Relaxed structures: Pnma GeSe(100) on P21/m In6S7(001)

2 cells of GeSe(100) on 1 of In6S7(001), with [010] along [010]; the film is strained by +2.6% and −0.1% in the plane and −0.4% along its normal. The learned potential PET-MAD placed the film on the substrate, for up to three pairs of terminations. DFT then relaxed up to 6 Å on each side of the interface, with the rest of the substrate held and the rest of the film rigid, and the same atoms of each slab alone.

The interface (20 Ge, 24 In, 28 S and 20 Se atoms), relaxed in r2SCAN+rVV10:
92
Lattice="3.8858 0 0 0 9.1297 0 0 0 76.8" pbc="T T F"
S 2.909 2.043 8.066
In 0.966 0.602 9.095
S 2.907 8.005 9.292
In 2.911 3.387 10.198
In 2.91 6.072 10.908
S 0.969 2.06 11.215
S 0.967 6.822 12.383
In 2.925 0.191 12.755
S 2.914 3.964 13.762
In 0.971 5.416 14.601
S 0.971 1.024 14.832
In 2.914 2.481 15.827
S 2.914 7.007 15.811
S 0.971 4.149 16.906
In 0.971 8.675 16.889
S 2.914 1.002 17.885
In 2.914 5.74 18.115
S 0.971 7.192 18.954
In 0.971 1.531 20.151
S 2.914 4.174 20.183
In 0.971 5.013 21.598
S 2.914 8.974 21.822
In 0.971 7.532 22.729
S 0.971 2.985 23.251
In 2.914 1.302 23.994
S 2.914 5.826 24.682
S 0.971 8.881 24.876
In 0.971 4.276 25.564
S 2.914 2.593 26.307
In 2.914 7.176 26.83
S 0.971 5.734 27.737
In 2.914 0.565 27.96
S 0.971 1.404 29.375
In 2.914 4.047 29.407
S 2.914 7.516 30.604
In 0.971 8.967 31.443
S 0.971 4.576 31.674
S 2.914 1.429 32.653
In 2.914 6.032 32.669
In 0.971 3.097 33.731
S 0.971 7.7 33.748
S 2.914 4.553 34.727
In 2.914 0.162 34.957
S 0.971 1.614 35.796
In 0.975 5.449 36.8
S 2.915 7.912 37.172
S 2.916 3.62 38.305
In 0.972 8.679 38.648
In 0.973 2.262 39.284
S 0.973 6.779 40.3
In 2.916 5.053 40.477
S 0.974 3.586 41.427
Ge 0.99 6.457 44.149
Ge 0.989 1.927 44.19
Se 2.933 8.163 44.307
Se 2.931 3.618 44.444
Se 0.99 1.306 46.646
Se 0.99 5.918 46.621
Ge 2.932 8.734 46.809
Ge 2.932 4.22 46.901
Ge 0.999 3.143 49.59
Ge 0.999 7.708 49.59
Se 2.938 1.473 49.865
Se 2.938 6.038 49.865
Se 0.997 3.757 52.077
Se 0.997 8.322 52.077
Ge 2.938 0.865 52.352
Ge 2.938 5.43 52.352
Ge 0.991 1.969 55.021
Ge 0.991 6.534 55.021
Se 2.937 3.638 55.299
Se 2.937 8.203 55.299
Se 0.992 1.354 57.504
Se 0.992 5.919 57.504
Ge 2.937 4.248 57.781
Ge 2.937 8.812 57.781
Ge 0.999 3.143 60.451
Ge 0.999 7.708 60.451
Se 2.938 1.473 60.725
Se 2.938 6.038 60.725
Se 0.997 3.757 62.938
Se 0.997 8.322 62.938
Ge 2.938 0.865 63.212
Ge 2.938 5.43 63.212
Ge 0.965 1.949 66.013
Ge 0.965 6.514 66.013
Se 2.913 3.642 66.22
Se 2.913 8.206 66.22
Se 0.969 1.349 68.471
Se 0.969 5.914 68.471
Ge 2.911 4.218 68.68
Ge 2.911 8.783 68.68

The strained slab of Pnma GeSe(100) alone (20 Ge and 20 Se atoms), relaxed in r2SCAN+rVV10:
40
Lattice="3.8858 0 0 0 9.1297 0 0 0 38.4" pbc="T T F"
Ge 1.023 1.911 6.949
Ge 1.023 6.476 6.949
Se 2.966 3.616 7.138
Se 2.966 8.18 7.138
Se 1.02 1.341 9.405
Se 1.02 5.906 9.405
Ge 2.963 4.2 9.613
Ge 2.963 8.765 9.613
Ge 1.027 3.125 12.393
Ge 1.027 7.69 12.393
Se 2.967 1.455 12.668
Se 2.967 6.02 12.668
Se 1.026 3.739 14.88
Se 1.026 8.304 14.88
Ge 2.967 0.847 15.155
Ge 2.967 5.412 15.155
Ge 1.02 1.951 17.825
Ge 1.02 6.516 17.825
Se 2.966 3.62 18.102
Se 2.966 8.185 18.102
Se 1.021 1.337 20.307
Se 1.021 5.902 20.307
Ge 2.965 4.23 20.584
Ge 2.965 8.794 20.584
Ge 1.027 3.125 23.254
Ge 1.027 7.69 23.254
Se 2.967 1.455 23.529
Se 2.967 6.02 23.529
Se 1.026 3.739 25.741
Se 1.026 8.304 25.741
Ge 2.967 0.847 26.015
Ge 2.967 5.412 26.015
Ge 0.994 1.931 28.816
Ge 0.994 6.496 28.816
Se 2.942 3.624 29.023
Se 2.942 8.188 29.023
Se 0.998 1.331 31.274
Se 0.998 5.896 31.274
Ge 2.939 4.2 31.484
Ge 2.939 8.765 31.484
